Relaxed structures from a DFT study of interstitial Cu at the Ga core of the 90° Shockley partial in GaAs (F-43m)

They can include metastable forms and reference structures, such as a clean host or a free molecule. Learned potentials proposed many of the starting structures, and made any amorphous part.

The defect in the dipole's cell (As288CuGa288, charge +2, net moment 1 μB), relaxed in r2SCAN:
577
Lattice="19.6274 -19.6999 0.0151 21.968 19.6999 -0.0305 0 0 16.0337" pbc="T T T"
Ga 22.705 -15.984 0.008
As 15.675 -13.531 0.008
As 22.614 -13.53 0.008
Ga 17.994 -12.706 0.009
Ga 24.888 -12.658 0.013
As 10.978 -10.26 0.019
As 17.965 -10.247 0.008
As 24.87 -10.22 0.009
Ga 20.283 -9.428 0.007
Ga 27.173 -9.42 0.001
As 20.321 -6.971 0.008
As 27.197 -6.978 0.006
Ga 29.503 -6.196 0.022
Ga 8.59 -6.134 0.01
Ga 15.701 -6.145 0.004
Ga 22.638 -6.147 0.006
As 8.499 -3.671 0.004
As 15.827 -3.685 0.004
As 22.762 -3.688 0.004
As 29.561 -3.74 0.014
Ga 3.807 -2.866 0.002
Ga 18.189 -2.868 0.007
Ga 25.082 -2.859 -0.004
As 3.47 -0.411 0.03
As 18.524 -0.422 0.021
Ga 7.882 0.441 0.024
Ga 20.851 0.428 -0.005
As 35.442 2.826 0.001
As 21.138 2.875 0.002
As 14.365 3.008 0.002
Ga 23.472 3.711 -0.003
Ga 37.751 3.712 -0.016
Ga 16.65 3.762 0.005
As 30.598 6.102 0.029
As 16.711 6.193 0.011
As 23.579 6.165 -0.001
Ga 19.007 6.998 0.001
Ga 25.909 6.975 0.002
Ga 32.935 6.951 -0.003
As 12.131 9.422 -0.008
As 19.023 9.442 0.004
As 25.943 9.436 -0.003
Ga 14.43 10.213 0.03
Ga 21.32 10.268 -0.006
Ga 28.269 10.253 0.007
As 21.28 12.723 -0.012
As 28.242 12.72 -0.012
Ga 16.688 13.467 -0.009
Ga 23.582 13.544 -0.017
Ga 18.848 16.8 -0.024
Ga 30.584 3.617 0.084
As 14.403 12.649 0.071
Ga 31.872 -3.014 0.216
Ga 13.9 0.626 0.259
As 32.432 -0.625 0.723
Ga 11.64 0.642 1.254
As 34.725 -0.617 1.737
Ga 12.172 -6.061 1.948
As 12.23 -3.568 1.863
As 28.791 -0.474 1.949
Ga 24.329 0.431 1.935
As 10.973 2.946 1.895
As 16.977 -16.816 2.007
Ga 19.276 -15.98 2.01
As 19.163 -13.529 2.01
As 26.04 -13.498 1.995
Ga 14.467 -12.749 2.015
Ga 21.464 -12.705 2.008
As 14.464 -10.267 2.011
As 21.433 -10.252 2.008
As 28.301 -10.248 1.997
Ga 30.612 -9.5 2.007
Ga 9.813 -9.402 2.025
Ga 16.797 -9.435 2.014
Ga 23.732 -9.421 2.014
As 30.603 -7.076 2.012
As 16.839 -6.966 2.02
As 23.764 -6.972 2.01
As 9.825 -6.908 2.009
Ga 19.175 -6.151 2.014
Ga 26.069 -6.166 2.007
As 5.016 -3.679 2.015
As 19.304 -3.691 2.02
As 26.164 -3.712 2.002
Ga 35.105 -3.036 2.007
Ga 21.643 -2.854 2.005
Ga 28.469 -2.931 2.015
Ga 7.335 -2.823 2.046
Ga 14.674 -2.816 1.985
As 21.972 -0.407 1.989
Ga 4.615 0.435 2.037
Ga 17.478 0.423 2.046
Ga 39.278 0.433 1.961
As 4.231 2.88 1.994
As 17.71 2.875 2.013
As 24.633 2.876 1.99
Ga 34.152 3.571 2.006
Ga 20.02 3.704 2.009
Ga 27.008 3.671 1.998
Ga 6.481 3.765 1.954
Ga 13.215 3.841 1.971
As 27.084 6.139 2
As 34.098 6.071 1.993
As 20.124 6.157 2.007
As 13.27 6.252 2.007
Ga 29.433 6.939 2.039
Ga 8.694 7.026 1.955
Ga 15.577 6.995 2.014
Ga 22.434 6.989 2.004
As 15.581 9.427 2.029
As 22.468 9.446 2.001
As 29.458 9.427 2.011
Ga 17.872 10.246 2.01
Ga 24.783 10.268 1.999
As 17.832 12.692 2.007
As 24.756 12.73 1.991
Ga 20.117 13.526 1.994
Ga 27.073 13.557 1.994
As 20.006 15.98 1.98
Ga 22.285 16.818 1.973
As 21.972 19.276 1.965
Ga 32.889 -6.299 2.117
As 7.007 -0.361 2.145
As 15.17 -0.398 2.075
As 31.706 2.772 2.137
As 32.853 -3.87 2.241
Ga 31.034 0.397 2.453
As 11.657 -0.357 3.607
Ga 11.143 -2.772 3.915
As 38.078 -0.429 3.903
Ga 27.647 0.407 3.903
Ga 35.692 0.415 3.873
Ga 9.876 3.824 3.921
As 20.432 -16.82 4.011
Ga 22.715 -15.98 4.009
As 15.672 -13.544 4.013
As 22.609 -13.534 4.012
Ga 17.991 -12.715 4.012
Ga 24.897 -12.711 4.01
As 10.978 -10.267 4.023
As 17.966 -10.257 4.013
As 24.859 -10.268 4.012
Ga 27.154 -9.471 4.005
Ga 13.3 -9.396 4.004
Ga 20.283 -9.436 4.012
As 20.324 -6.98 4.012
As 27.155 -7.04 4.01
As 13.321 -6.904 3.982
Ga 29.465 -6.332 4.016
Ga 15.678 -6.115 4.02
Ga 22.636 -6.147 4.011
Ga 8.664 -6.036 4.019
As 29.458 -3.918 4.003
As 36.236 -3.767 4.03
As 22.758 -3.693 4.006
As 15.775 -3.647 4.03
As 8.681 -3.524 4.014
Ga 3.782 -2.886 4.009
Ga 25.073 -2.87 4.001
Ga 18.161 -2.85 4.02
As 3.446 -0.428 3.995
As 25.347 -0.419 3.975
Ga 1.121 0.428 3.984
Ga 14 0.432 4.049
Ga 20.873 0.426 4.023
As 28.147 2.83 4.025
As 14.274 2.888 3.965
As 21.149 2.876 4.009
As 35.413 2.856 3.993
As 7.592 3.014 3.986
Ga 16.582 3.695 4.01
Ga 23.485 3.706 3.999
Ga 37.749 3.699 3.974
As 16.677 6.146 4.018
As 9.844 6.246 3.95
As 23.591 6.166 4.002
Ga 32.937 6.939 4.006
Ga 12.137 7.029 4.008
Ga 18.981 6.967 4.009
Ga 25.923 6.985 4.002
As 19.009 9.417 4.009
As 12.126 9.451 4.015
As 25.964 9.455 3.999
Ga 14.438 10.2 4.041
Ga 21.307 10.252 4.005
Ga 28.295 10.289 4.007
As 21.27 12.707 3.999
As 28.297 12.774 3.993
Ga 16.688 13.483 4.019
Ga 23.57 13.53 3.993
As 23.454 15.985 3.981
Ga 18.851 16.819 3.976
As 18.519 -0.406 4.073
Ga 30.568 3.61 4.132
As 30.593 6.096 4.071
As 14.421 12.626 4.081
Ga 31.667 -3.044 4.245
Ga 7.992 0.623 4.194
As 31.153 -0.64 4.772
Ga 10.376 0.626 5.419
As 28.85 -0.621 5.763
As 34.777 -0.481 5.922
Ga 39.243 0.422 5.919
As 10.93 2.956 5.929
As 21.971 19.283 5.948
As 16.955 -16.824 6.011
Ga 19.263 -15.99 6.013
As 19.153 -13.537 6.018
As 26.039 -13.498 6.023
Ga 14.504 -12.705 6.016
Ga 21.457 -12.714 6.017
As 21.425 -10.261 6.018
As 28.305 -10.255 6.008
As 14.481 -10.237 6.004
Ga 30.607 -9.481 6.037
Ga 9.813 -9.407 6.027
Ga 16.811 -9.424 6.015
Ga 23.725 -9.435 6.012
As 30.601 -7.053 6.043
As 16.851 -6.964 6.01
As 23.751 -6.988 6.016
As 9.823 -6.913 6.024
Ga 19.185 -6.151 6.014
Ga 26.055 -6.197 6.014
Ga 12.169 -6.069 6.003
As 26.124 -3.752 6.013
As 4.998 -3.703 6.007
As 19.314 -3.695 6.01
As 12.222 -3.573 5.994
Ga 28.424 -3.025 5.988
Ga 7.314 -2.853 5.999
Ga 21.651 -2.86 6.012
Ga 35.078 -2.945 6.017
As 21.987 -0.414 6.016
Ga 4.491 0.438 6.005
Ga 24.307 0.442 5.998
As 4.224 2.888 5.997
As 17.687 2.87 6.02
As 24.618 2.886 6.01
Ga 13.238 3.736 5.981
Ga 20.012 3.694 6.01
Ga 26.975 3.699 6.002
Ga 34.232 3.688 6.035
Ga 6.482 3.766 6.02
As 13.252 6.176 6.001
As 20.118 6.151 6.013
As 27.074 6.159 6.013
As 34.151 6.15 6.008
Ga 8.701 7.01 5.973
Ga 15.556 6.968 6.023
Ga 22.433 6.979 6.006
Ga 29.417 6.967 6.047
As 15.571 9.406 6.043
As 22.466 9.437 6.007
As 29.452 9.444 6.02
Ga 17.867 10.224 6.014
Ga 24.782 10.255 6.004
As 17.837 12.668 6.011
As 24.749 12.716 5.996
Ga 20.115 13.529 6
Ga 27.065 13.537 5.992
As 20.004 15.987 5.986
Ga 22.285 16.824 5.983
Ga 32.897 -6.29 6.095
Ga 14.636 -2.795 6.053
As 6.806 -0.419 6.063
Ga 17.332 0.427 6.063
As 32.866 -3.857 6.174
As 14.926 -0.341 6.168
As 31.906 2.823 6.151
Ga 32.551 0.442 6.458
As 10.156 -0.433 7.658
Ga 10.815 -2.833 7.909
As 25.505 -0.418 7.94
Ga 27.899 0.419 7.898
Ga 35.929 0.391 7.877
Ga 9.817 3.787 7.936
As 20.425 -16.821 8.016
Ga 22.71 -15.984 8.019
As 15.675 -13.531 8.024
As 22.615 -13.531 8.019
Ga 17.994 -12.706 8.025
Ga 24.893 -12.667 8.014
As 10.978 -10.259 8.035
As 17.964 -10.247 8.024
As 24.872 -10.227 8.016
Ga 13.31 -9.425 8.012
Ga 20.283 -9.429 8.023
Ga 27.175 -9.427 8.009
As 20.32 -6.971 8.024
As 27.197 -6.983 8.019
As 13.352 -6.95 7.986
Ga 29.502 -6.197 8.038
Ga 8.59 -6.143 8.031
Ga 15.7 -6.145 8.016
Ga 22.637 -6.147 8.021
As 36.226 -3.795 8.004
As 8.497 -3.681 8.029
As 15.828 -3.684 8.011
As 22.761 -3.688 8.019
As 29.561 -3.741 8.031
Ga 3.809 -2.872 8.021
Ga 18.192 -2.867 8.018
Ga 25.082 -2.859 8.012
As 3.465 -0.416 8.043
As 18.538 -0.422 8.009
As 38.226 -0.437 7.957
Ga 1.108 0.424 8.006
Ga 20.861 0.428 7.998
As 35.443 2.825 8.017
As 7.591 2.887 8.009
As 21.14 2.875 8.016
As 28.183 2.857 7.983
As 14.35 3.019 8.026
Ga 23.473 3.712 8.012
Ga 37.752 3.712 8
Ga 16.648 3.764 8.029
As 30.598 6.102 8.046
As 9.831 6.213 7.977
As 16.706 6.193 8.03
As 23.579 6.165 8.016
Ga 12.133 6.983 8.005
Ga 19.005 6.997 8.02
Ga 25.91 6.974 8.018
Ga 32.935 6.952 8.014
As 12.128 9.41 8.012
As 19.02 9.441 8.022
As 25.943 9.435 8.014
Ga 14.426 10.206 8.048
Ga 21.319 10.266 8.011
Ga 28.268 10.251 8.025
As 21.279 12.721 8.006
As 28.241 12.717 8.007
Ga 16.686 13.464 8.008
Ga 23.581 13.542 8.001
As 23.472 16 7.988
Ga 18.847 16.798 7.993
Ga 7.881 0.424 8.074
Ga 30.584 3.617 8.101
As 14.401 12.644 8.088
Ga 31.872 -3.015 8.233
Ga 14.003 0.632 8.266
As 32.43 -0.626 8.741
Ga 11.751 0.54 9.218
As 34.725 -0.617 9.754
As 12.239 -3.59 9.871
As 10.902 2.95 9.945
As 16.979 -16.815 10.022
Ga 19.279 -15.98 10.025
As 19.164 -13.529 10.025
As 26.03 -13.485 10.007
Ga 14.467 -12.747 10.03
Ga 21.466 -12.706 10.023
As 14.463 -10.264 10.024
As 21.433 -10.253 10.023
As 28.299 -10.244 10.01
Ga 30.611 -9.501 10.024
Ga 9.813 -9.405 10.044
Ga 16.797 -9.434 10.03
Ga 23.733 -9.424 10.024
As 30.603 -7.077 10.028
As 16.837 -6.964 10.035
As 23.764 -6.974 10.024
As 9.826 -6.912 10.029
Ga 19.174 -6.15 10.03
Ga 26.069 -6.168 10.02
Ga 12.177 -6.077 9.958
As 5.018 -3.674 10.036
As 19.304 -3.689 10.034
As 26.163 -3.712 10.017
Ga 35.104 -3.036 10.024
Ga 21.643 -2.854 10.02
Ga 28.468 -2.93 10.031
Ga 14.687 -2.824 10
As 28.788 -0.474 9.966
As 21.971 -0.407 10.002
Ga 4.603 0.436 10.05
Ga 17.538 0.42 10.047
Ga 24.327 0.43 9.95
Ga 39.278 0.434 9.975
As 4.216 2.882 10.01
As 17.721 2.876 10.028
As 24.635 2.876 10.005
Ga 34.152 3.572 10.023
Ga 20.027 3.708 10.024
Ga 27.008 3.67 10.014
Ga 6.456 3.782 9.986
Ga 13.201 3.791 10.025
As 27.085 6.139 10.017
As 34.098 6.071 10.009
As 13.249 6.216 10.031
As 20.128 6.16 10.023
Ga 8.686 7.031 9.971
Ga 15.561 6.977 10.035
Ga 22.437 6.991 10.021
As 15.572 9.413 10.047
As 22.47 9.448 10.018
As 29.458 9.426 10.029
Ga 17.865 10.238 10.027
Ga 24.784 10.27 10.016
As 17.828 12.686 10.024
As 24.757 12.731 10.009
Ga 20.114 13.523 10.011
Ga 27.074 13.561 10.013
As 20.004 15.978 9.997
Ga 22.283 16.817 9.991
As 21.973 19.276 9.98
Ga 32.888 -6.3 10.134
Ga 7.336 -2.807 10.067
As 15.251 -0.41 10.075
Ga 29.433 6.938 10.056
As 6.981 -0.349 10.182
As 31.706 2.772 10.153
As 32.853 -3.87 10.257
Ga 31.033 0.397 10.47
Cu 10.147 0.911 11.025
As 11.897 -0.506 11.741
As 38.082 -0.428 11.92
Ga 27.643 0.407 11.921
Ga 35.694 0.416 11.89
As 20.428 -16.82 12.029
Ga 22.711 -15.98 12.033
As 15.673 -13.542 12.029
As 22.607 -13.533 12.03
Ga 17.993 -12.715 12.028
Ga 24.892 -12.702 12.028
As 10.979 -10.269 12.041
As 17.967 -10.256 12.029
As 24.856 -10.261 12.027
Ga 27.151 -9.466 12.019
Ga 13.302 -9.399 12.021
Ga 20.284 -9.436 12.028
As 20.323 -6.978 12.029
As 27.154 -7.036 12.025
As 13.322 -6.909 12.001
Ga 29.464 -6.33 12.031
Ga 15.679 -6.117 12.038
Ga 22.636 -6.149 12.026
Ga 8.665 -6.034 12.038
As 29.457 -3.916 12.019
As 36.237 -3.766 12.047
As 22.756 -3.694 12.023
As 15.781 -3.647 12.049
As 8.683 -3.519 12.036
Ga 3.78 -2.876 12.028
Ga 11.165 -2.863 11.954
Ga 25.072 -2.871 12.018
Ga 18.167 -2.848 12.037
As 3.439 -0.42 12.015
As 25.342 -0.419 11.993
Ga 1.119 0.428 12.001
Ga 20.882 0.427 12.042
As 28.146 2.829 12.042
As 14.293 2.884 12.004
As 21.156 2.876 12.024
As 35.414 2.857 12.009
As 7.524 3.059 12.032
Ga 16.599 3.699 12.027
Ga 23.489 3.707 12.015
Ga 37.751 3.7 11.99
Ga 9.803 3.877 11.994
As 16.681 6.148 12.035
As 23.594 6.167 12.019
As 9.832 6.29 11.982
Ga 32.937 6.937 12.023
Ga 12.136 7.034 12.03
Ga 18.984 6.969 12.026
Ga 25.924 6.986 12.018
As 19.01 9.418 12.026
As 12.128 9.456 12.031
As 25.965 9.456 12.016
Ga 21.308 10.254 12.022
Ga 28.296 10.29 12.024
As 21.27 12.709 12.015
As 28.299 12.777 12.011
Ga 16.688 13.485 12.036
Ga 23.571 13.533 12.01
As 23.454 15.988 11.998
Ga 18.851 16.82 11.993
As 18.533 -0.406 12.098
Ga 14.156 0.428 12.068
Ga 30.567 3.609 12.149
As 30.593 6.095 12.088
Ga 14.439 10.202 12.059
As 14.422 12.628 12.097
Ga 8.046 0.677 12.222
Ga 31.667 -3.042 12.261
As 31.152 -0.638 12.788
Ga 10.458 0.602 13.447
As 28.849 -0.621 13.779
As 34.779 -0.48 13.939
Ga 39.246 0.423 13.938
As 10.939 2.966 13.941
As 16.955 -16.823 14.029
Ga 19.263 -15.99 14.032
As 19.154 -13.536 14.037
Ga 14.505 -12.704 14.034
Ga 21.458 -12.714 14.037
As 21.425 -10.26 14.036
As 14.482 -10.236 14.023
As 28.3 -10.232 14.03
Ga 9.812 -9.409 14.044
Ga 16.812 -9.424 14.032
Ga 23.724 -9.434 14.032
As 16.851 -6.963 14.029
As 23.75 -6.987 14.033
As 9.824 -6.916 14.042
Ga 26.055 -6.197 14.032
Ga 12.175 -6.09 14.035
Ga 19.185 -6.15 14.033
As 26.124 -3.752 14.03
As 5.003 -3.692 14.022
As 19.313 -3.693 14.032
As 12.239 -3.605 14.038
Ga 28.424 -3.025 14.005
Ga 21.651 -2.86 14.03
Ga 35.079 -2.943 14.033
Ga 7.312 -2.818 14.015
As 6.808 -0.38 14.043
As 21.982 -0.413 14.043
Ga 4.501 0.436 14.025
Ga 24.303 0.441 14.019
As 4.213 2.891 14.026
As 17.7 2.869 14.036
As 24.617 2.885 14.028
Ga 13.238 3.743 14.013
Ga 20.02 3.695 14.026
Ga 26.974 3.698 14.019
As 13.257 6.182 14.016
As 20.122 6.152 14.029
As 27.073 6.158 14.03
As 34.152 6.15 14.025
Ga 8.689 7.04 14.003
Ga 15.56 6.971 14.041
Ga 22.435 6.981 14.022
As 22.468 9.439 14.023
As 29.452 9.443 14.037
Ga 17.87 10.226 14.031
Ga 24.784 10.259 14.02
As 17.838 12.67 14.027
As 24.752 12.72 14.012
Ga 20.116 13.531 14.017
Ga 27.067 13.547 14.009
As 20.004 15.988 14.002
Ga 22.285 16.827 14
As 21.973 19.286 13.969
As 26.027 -13.466 14.054
Ga 30.607 -9.473 14.052
As 30.602 -7.046 14.058
Ga 32.898 -6.286 14.111
Ga 14.648 -2.794 14.075
Ga 17.348 0.424 14.098
Ga 34.233 3.688 14.052
Ga 6.45 3.807 14.057
Ga 29.417 6.966 14.064
As 15.574 9.409 14.059
As 32.867 -3.854 14.19
As 14.954 -0.342 14.225
As 31.906 2.823 14.167
Ga 32.552 0.443 14.474
As 10.156 -0.413 15.668
Ga 10.817 -2.816 15.927
Ga 27.899 0.419 15.915
Ga 35.93 0.392 15.895
As 20.422 -16.822 16.039
Ga 13.311 -9.429 16.035
As 13.355 -6.955 16.018
As 36.227 -3.793 16.021
As 25.505 -0.418 15.958
As 38.227 -0.436 15.975
Ga 1.114 0.423 16.03
As 7.619 2.908 16.009
As 28.183 2.857 16
Ga 9.859 3.804 15.962
As 9.835 6.229 15.988
Ga 12.136 6.997 16.018
As 23.473 16.001 16.004
